Relaxed surfaces of BiTe3Th2 (P-4m2)

Miller indices refer to the conventional cell with roughly a = 4.5 Å, c = 9.2 Å. A slab's termination, or an adsorbate's site, needn't be the most stable one. Unless it was free, the lattice is the bulk crystal's, which may come from another functional.

A (100) slab (3 Bi, 9 Te and 6 Th atoms), relaxed in r2SCAN+rVV10 with the first 6 atoms held:
18
Lattice="4.541 0 0 0 8.9676 0 0 0 26.9724" pbc="T T F"
Te 2.27 0 12.351
Te 0 3.28 12.351
Th 0 6.553 12.351
Bi 0 0 14.621
Th 2.27 2.415 14.621
Te 2.27 5.687 14.621
Te 2.27 6.874 6.115
Te 0 3.121 7.971
Th 0 6.259 7.964
Bi 0 8.915 9.774
Th 2.27 2.341 10.058
Te 2.27 5.608 10.266
Te 0 3.346 16.711
Te 2.27 8.94 16.878
Th 0 6.614 17.111
Th 2.27 2.438 18.818
Te 2.27 5.628 19.108
Bi 0 0.342 19.637

A (111) slab (5 Bi, 15 Te and 10 Th atoms), relaxed in r2SCAN+rVV10:
30
Lattice="6.4219 0 0 3.211 9.5251 0 0 0 29.1069" pbc="T T F"
Bi 6.386 8.702 7.824
Te 4.824 2.842 8.016
Te 3.217 8.757 7.987
Th 1.606 1.942 8.196
Te 8.041 5.044 8.917
Th 4.83 5.984 9.149
Th 4.772 0.766 10.542
Te 1.589 1.571 11.23
Bi 3.199 7.577 11.4
Te 6.421 7.578 11.361
Te 4.818 3.825 11.856
Th 1.616 4.727 12.199
Th 4.83 9.055 13.858
Te 4.828 0.417 14.12
Te 3.232 6.278 14.553
Bi 6.431 6.278 14.553
Te 1.618 2.614 14.986
Th 4.83 3.501 15.249
Th 8.038 7.829 16.908
Te 4.818 8.73 17.251
Bi 3.199 4.978 17.707
Te 6.421 4.978 17.746
Te 4.8 1.459 17.877
Th 1.561 2.264 18.565
Th 4.83 6.572 19.957
Te 8.041 7.511 20.19
Th 4.817 1.088 20.911
Te 1.613 0.188 21.091
Te 3.217 3.799 21.12
Bi 6.386 3.853 21.283

A (001) slab (2 Bi, 6 Te and 4 Th atoms), relaxed in r2SCAN+rVV10:
12
Lattice="4.541 0 0 0 4.541 0 0 0 31.1485" pbc="T T F"
Te 0 2.27 7.702
Th 2.27 0 8.738
Bi 0 0 11.1
Te 2.27 2.27 11.073
Th 0 2.27 13.517
Te 2.27 0 14.363
Te 0 2.27 16.786
Th 2.27 0 17.631
Bi 0 0 20.048
Te 2.27 2.27 20.075
Th 0 2.27 22.41
Te 2.27 0 23.447

A (211) slab (6 Bi, 18 Te and 12 Th atoms), relaxed in r2SCAN+rVV10 with the first 14 atoms held:
36
Lattice="10.0517 0 0 4.1029 9.2881 0 0 0 27.4274" pbc="T T F"
Th 7.897 4.282 11.695
Th 5.232 8.79 11.771
Bi 12.103 7.974 12.228
Te 8.151 7.5 12.494
Te 2.927 2.037 12.953
Te 9.026 1.563 13.219
Th 5.846 0.748 13.675
Th 3.18 5.256 13.752
Bi 10.052 4.44 14.209
Te 6.099 3.966 14.475
Te 4.978 7.791 14.933
Te 11.077 7.317 15.199
Th 1.129 1.722 15.733
Th 7.897 6.502 15.656
Bi 2.483 5.437 7.866
Th 5.329 6.724 8.421
Te 8.168 5.429 8.665
Te 13.193 8.829 8.994
Te 7.186 9.227 9.046
Th 10.14 7.732 9.711
Bi 10.06 2.29 9.878
Th 3.166 3.019 9.915
Te 6.1 1.759 10.564
Te 11.099 5.034 11.142
Te 4.971 5.547 11.177
Te 4.05 0.457 16.269
Bi 7.913 0.905 16.53
Te 2.894 4.214 16.833
Te 8.969 3.797 17.449
Th 5.819 3.046 17.543
Th 13.245 7.378 17.541
Te 6.047 6.076 18.411
Bi 10.124 6.716 18.475
Te 0.781 0.533 18.738
Th 7.763 8.706 19.08
Te 5.006 1.857 20.218
